Relaxed surfaces of Ti3C4Hf2O2Rb (P-3m1)

Miller indices refer to the conventional cell with roughly a = 3.2 Å, c = 16.6 Å. A slab's termination, or an adsorbate's site, needn't be the most stable one. Unless it was free, the lattice is the bulk crystal's, which may come from another functional.

A (0001) slab (8 C, 4 Hf, 4 O, 2 Rb and 6 Ti atoms), relaxed in r2SCAN with the first 14 atoms held:
24
Lattice="3.1747 0 0 0 5.4988 0 0 0 32.5058" pbc="T T F"
C 0 0 12.537
C 1.587 2.749 12.537
Ti 0 1.833 13.855
Ti 1.587 4.582 13.855
C 1.587 0.916 15.019
C 0 3.666 15.019
Ti 0 0 16.253
Ti 1.587 2.749 16.253
C 0 1.833 17.487
C 1.587 4.582 17.487
Ti 1.587 0.916 18.651
Ti 0 3.666 18.651
C 0 0 19.969
C 1.587 2.749 19.969
Rb 0 0.043 8.048
O 0 1.813 10.123
O 1.587 4.607 10.083
Hf 1.587 0.925 11.291
Hf 0 3.655 11.256
Hf 0 1.825 21.215
Hf 1.587 4.593 21.249
O 1.587 0.937 22.382
O 0 3.641 22.423
Rb 1.587 2.706 24.458

A (01-12) slab (16 C, 8 Hf, 8 O, 4 Rb and 12 Ti atoms), relaxed in r2SCAN with the first 22 atoms held:
48
Lattice="3.1747 0 0 0 17.4925 0 0 0 28.536" pbc="T T F"
Ti 1.587 15.504 11.977
Hf 0 5.846 12.279
C 0 16.897 12.481
O 1.587 7.32 12.756
Ti 1.587 0.864 12.963
Rb 0 9.611 12.963
O 1.587 11.901 13.17
C 0 2.324 13.445
Hf 0 13.375 13.647
Ti 1.587 3.717 13.949
C 1.587 14.829 14.131
C 0 5.256 14.405
Ti 0 16.369 14.587
Hf 1.587 6.71 14.889
C 1.587 0.269 15.091
O 0 8.185 15.366
Ti 0 1.729 15.573
Rb 1.587 10.475 15.573
O 0 12.765 15.78
C 1.587 3.188 16.055
Hf 1.587 14.24 16.257
Ti 0 4.581 16.559
O 1.587 10.722 7.686
Hf 0 11.849 8.345
C 1.587 13.339 8.924
Rb 1.587 8.689 9.273
Ti 0 14.748 9.539
C 1.587 16.16 9.937
O 0 11.102 10.287
Ti 0 0.075 10.534
C 1.587 1.531 10.89
Hf 1.587 12.537 10.992
Ti 0 2.9 11.468
C 0 13.985 11.502
C 1.587 4.423 11.742
C 0 15.662 16.794
C 1.587 6.101 17.034
Ti 1.587 17.185 17.068
Hf 0 7.548 17.544
C 0 1.062 17.646
Ti 1.587 2.517 18.002
O 1.587 8.983 18.249
C 0 3.926 18.599
Ti 1.587 5.337 18.997
Rb 0 11.396 19.263
C 0 6.746 19.612
Hf 1.587 8.237 20.191
O 0 9.363 20.85

A (01-13) slab (20 C, 10 Hf, 10 O, 5 Rb and 15 Ti atoms), relaxed in r2SCAN with the first 21 atoms held:
60
Lattice="3.1747 0 0 -1.5874 18.5414 0 0 0 27.94" pbc="T T F"
O 0 8.809 11.761
Hf 1.587 14.929 11.791
C 0 16.436 12.065
Ti 1.587 18.025 12.3
C 1.587 0.933 12.603
Ti 0 2.446 12.875
C 1.587 3.959 13.147
Ti 0 5.409 13.45
C 1.587 6.997 13.684
Hf 0 8.505 13.959
O 1.587 14.625 13.989
Rb 0 12.328 14.106
O 1.587 10.032 14.223
Hf 0 16.152 14.253
C 1.587 17.66 14.528
Ti 1.587 0.706 14.762
C 0 2.156 15.065
Ti 1.587 3.669 15.337
C 0 5.182 15.609
Ti 1.587 6.632 15.912
C 0 8.22 16.146
Ti 0 0.284 8.221
C 1.587 1.571 8.301
Rb 0 9.831 8.323
Ti 0 3.106 8.718
C 1.587 4.57 8.751
O 1.587 12.284 8.932
Hf 0 6.062 9.072
O 1.587 7.607 9.234
Hf 0 13.646 9.376
C 1.587 15.209 9.579
Ti 0 16.756 9.938
C 1.587 18.284 10.153
Ti 1.587 1.26 10.521
C 0 2.79 10.733
Ti 1.587 4.232 11.044
C 0 5.809 11.194
Rb 1.587 10.975 11.411
O 0 13.37 11.405
Hf 1.587 7.335 11.471
Hf 1.587 9.721 16.407
O 0 15.858 16.454
Hf 1.587 17.332 16.735
O 0 11.275 16.782
Rb 1.587 13.682 16.793
C 1.587 0.324 17.012
Ti 0 1.903 17.187
C 1.587 3.36 17.471
Ti 0 4.891 17.795
C 1.587 6.479 18.017
Ti 0 7.849 18.223
C 1.587 9.459 18.609
Hf 0 10.998 18.819
O 1.587 17.05 18.969
Hf 1.587 0.075 19.137
O 1.587 12.383 19.256
C 0 1.522 19.431
Ti 1.587 3.087 19.548
C 0 4.319 19.723
Rb 0 14.832 19.842

A (01-13) slab (20 C, 10 Hf, 10 O, 5 Rb and 15 Ti atoms), relaxed in r2SCAN with the first 22 atoms held:
60
Lattice="3.1747 0 0 -1.5874 18.5414 0 0 0 27.9088" pbc="T T F"
Hf 1.587 4.835 11.768
O 0 10.956 11.798
Rb 1.587 8.659 11.915
O 0 6.363 12.033
Hf 1.587 12.483 12.063
C 0 13.99 12.337
Ti 1.587 15.578 12.572
C 0 17.029 12.875
Ti 0 0 13.147
C 1.587 1.513 13.419
Ti 0 2.963 13.722
C 1.587 4.551 13.956
Hf 0 6.058 14.231
O 1.587 12.179 14.26
Rb 0 9.882 14.378
O 1.587 7.586 14.495
Hf 0 13.706 14.525
C 1.587 15.213 14.8
Ti 0 16.802 15.034
C 1.587 18.252 15.337
Ti 1.587 1.223 15.609
C 0 2.736 15.881
C 0 14.99 8.188
Ti 1.587 16.235 8.422
C 0 17.743 8.623
Rb 0 7.379 8.828
Ti 0 0.596 8.966
C 1.587 2.094 9.021
Hf 0 3.578 9.353
O 1.587 9.748 9.352
O 1.587 5.091 9.513
Hf 0 11.152 9.711
C 1.587 12.662 9.887
Ti 0 14.306 10.071
C 1.587 15.838 10.474
Ti 0 17.34 10.772
C 0 0.317 11.009
Ti 1.587 1.765 11.329
C 0 3.322 11.477
Ti 1.587 4.196 16.105
C 0 5.76 16.426
Hf 1.587 7.264 16.684
O 0 13.422 16.758
Hf 1.587 14.889 17.017
O 0 8.809 17.074
Rb 1.587 11.217 17.083
C 0 16.423 17.299
Ti 1.587 17.999 17.425
C 1.587 0.929 17.755
Ti 0 2.46 17.913
C 1.587 3.919 18.326
Ti 0 5.371 18.48
C 1.587 6.958 18.896
Hf 0 8.507 19.108
O 1.587 14.681 19.287
Hf 0 16.181 19.412
O 1.587 9.892 19.55
Ti 1.587 0.58 19.714
C 1.587 17.751 19.742
Rb 0 12.346 20.164

A (01-11) slab (16 C, 8 Hf, 8 O, 4 Rb and 12 Ti atoms), relaxed in r2SCAN with the first 29 atoms held:
48
Lattice="3.1747 0 0 -1.5874 16.8318 0 0 0 31.0555" pbc="T T F"
C 0 1.816 12.162
Rb 0 9.09 12.815
Ti 1.587 15.065 12.755
Ti 1.587 3.114 12.876
O 1.587 11.32 13.375
C 0 16.363 13.469
C 0 4.564 13.565
Hf 0 12.703 14.075
Ti 0 0.898 14.172
Hf 1.587 5.925 14.268
C 1.587 14.064 14.778
C 1.587 2.265 14.874
O 0 7.308 14.968
Rb 1.587 9.539 15.528
Ti 0 15.514 15.467
Ti 0 3.563 15.588
O 0 11.769 16.087
C 1.587 16.812 16.181
C 1.587 5.013 16.277
Hf 1.587 13.152 16.787
Ti 1.587 1.347 16.884
Hf 0 6.374 16.981
C 0 14.513 17.491
C 0 2.714 17.587
O 1.587 7.757 17.681
Rb 0 9.988 18.24
Ti 1.587 15.963 18.18
Ti 1.587 4.012 18.301
C 1.587 0.429 18.894
O 1.587 10.993 7.76
Hf 0 11.992 8.604
Rb 1.587 8.676 8.887
C 1.587 13.38 9.397
Ti 0 14.668 10.223
O 0 10.977 10.412
C 1.587 16.001 10.826
Hf 1.587 12.278 11.321
Ti 1.587 0.447 11.624
C 0 13.63 12.051
C 0 5.446 18.99
Ti 0 1.808 19.447
Hf 1.587 6.831 19.723
C 1.587 3.087 20.203
O 0 8.077 20.522
Ti 0 4.462 20.859
C 1.587 5.712 21.595
Hf 0 7.246 22.425
O 1.587 7.988 23.324
